Relaxed crystal structures

Co (P63/mmc), relaxed in PBE:
{"group": "P6_3/mmc", "cell": {"a": 2.494, "c": 4.032}, "sites": [["Co", "2c", "1/3", "2/3", 0.25]]}

Mn2Co4BeSi (P4/mmm), relaxed in PBE:
{"group": "P4/mmm", "cell": {"a": 3.924, "c": 5.514}, "sites": [["Co", "4i", 0, 0.5, 0.2477], ["Be", "1a", 0, 0, 0], ["Si", "1d", 0.5, 0.5, 0.5], ["Mn", "1c", 0.5, 0.5, 0], ["Mn", "1b", 0, 0, 0.5]]}

CrMnCo4Si2 (P4/mmm), relaxed in PBE:
{"group": "P4/mmm", "cell": {"a": 3.997, "c": 5.591}, "sites": [["Co", "4i", 0, 0.5, 0.2486], ["Cr", "1a", 0, 0, 0], ["Mn", "1d", 0.5, 0.5, 0.5], ["Si", "1c", 0.5, 0.5, 0], ["Si", "1b", 0, 0, 0.5]]}

MnCo2B (Fm-3m), relaxed in PBE:
{"group": "Fm-3m", "cell": {"a": 5.358}, "sites": [["Co", "8c", 0.25, 0.25, 0.25], ["Mn", "4a", 0, 0, 0], ["B", "4b", 0.5, 0.5, 0.5]]}
